Relaxed structures: P4/nmm AgLaOS(001) on P4mm BaTiO3(100)

1 cell of AgLaOS(001) on 1 of BaTiO3(100), with [010] along [010]; the film is strained by −0.4% and −1.9% in the plane and +1.5% along its normal. The learned potential PET-MAD placed the film on the substrate, for up to three pairs of terminations. DFT then relaxed up to 6 Å on each side of the interface, with the rest of the substrate held and the rest of the film rigid, and the same atoms of each slab alone.

The interface (4 Ag, 5 Ba, 4 La, 19 O, 4 S and 5 Ti atoms), relaxed in r2SCAN+rVV10:
41
Lattice="3.9762 0 0 0 4.0379 0 0 0 50.4" pbc="T T F"
Ba 0.01 0.02 6.838
O 1.981 1.968 6.793
O 3.968 1.98 8.704
Ti 2.004 2.074 8.686
O 1.986 3.969 8.696
Ba 0.004 0.014 10.743
O 1.986 1.972 10.733
O 0 1.974 12.704
Ti 1.988 2.087 12.704
O 1.988 3.953 12.704
Ba 0 0.013 14.692
O 1.988 1.974 14.692
O 0 1.974 16.68
Ti 1.988 2.087 16.68
O 1.988 3.953 16.68
Ba 0 0.013 18.668
O 1.988 1.974 18.668
O 3.941 1.975 20.653
Ti 2.041 2.095 20.653
O 1.977 3.944 20.654
Ba 0.019 0.018 22.649
O 1.969 1.959 22.643
O 3.929 2.005 24.587
Ti 2.058 2.121 24.599
O 1.968 3.92 24.59
Ag 0.002 0.212 26.287
S 1.971 1.618 27.231
La 3.95 3.077 29.129
O 3.951 1.081 30.35
O 1.963 3.105 30.394
La 1.962 1.08 31.628
S 3.95 3.1 33.181
Ag 3.953 1.081 34.939
Ag 1.961 3.1 34.949
S 1.963 1.08 36.706
La 3.951 3.099 38.261
O 3.952 1.08 39.505
O 1.963 3.099 39.54
La 1.962 1.079 40.75
S 3.951 3.109 42.386
Ag 1.964 3.054 43.66

The strained slab of P4/nmm AgLaOS(001) alone (4 Ag, 4 La, 4 O and 4 S atoms), relaxed in r2SCAN+rVV10:
16
Lattice="3.9762 0 0 0 4.0379 0 0 0 30.72" pbc="T T F"
Ag 3.945 1.052 6.646
S 1.957 1.077 7.916
La 3.942 3.092 9.54
O 3.943 1.073 10.774
O 1.955 3.092 10.809
La 1.955 1.073 12.044
S 3.942 3.093 13.598
Ag 3.945 1.074 15.355
Ag 1.953 3.092 15.365
S 1.956 1.073 17.123
La 3.943 3.092 18.678
O 3.944 1.073 19.921
O 1.956 3.092 19.956
La 1.955 1.072 21.167
S 3.944 3.102 22.802
Ag 1.956 3.047 24.077

The interface (4 Ag, 5 Ba, 4 La, 19 O, 4 S and 5 Ti atoms), relaxed in r2SCAN+rVV10:
41
Lattice="3.9762 0 0 0 4.0379 0 0 0 51.2" pbc="T T F"
O 0.096 1.929 6.847
O 2.035 3.887 6.869
Ti 1.912 2.096 6.979
Ba 3.957 0.009 8.78
O 2.011 1.966 8.859
O 0.048 1.962 10.847
O 2.007 3.935 10.849
Ti 1.919 2.101 10.864
Ba 0 0.013 12.833
O 1.988 1.974 12.833
O 0 1.974 14.821
Ti 1.988 2.087 14.821
O 1.988 3.953 14.821
Ba 0 0.013 16.809
O 1.988 1.974 16.809
O 0 1.974 18.797
Ti 1.988 2.087 18.797
O 1.988 3.953 18.797
Ba 3.972 0.015 20.771
O 1.991 1.975 20.776
O 0.012 1.988 22.782
Ti 1.967 2.09 22.783
O 1.992 3.966 22.796
Ba 3.97 0.039 24.745
O 1.995 1.951 24.697
Ag 1.982 2.209 26.887
S 3.971 2.482 28.229
La 1.981 0.413 29.857
O 3.97 0.417 31.124
O 1.982 2.434 31.089
La 3.97 2.436 32.359
S 1.981 0.417 33.913
Ag 3.968 0.417 35.68
Ag 1.984 2.437 35.67
S 3.971 2.436 37.438
La 1.982 0.416 38.993
O 1.983 2.435 40.236
O 3.971 0.416 40.271
La 3.97 2.435 41.482
S 1.983 0.426 43.117
Ag 3.971 0.372 44.392
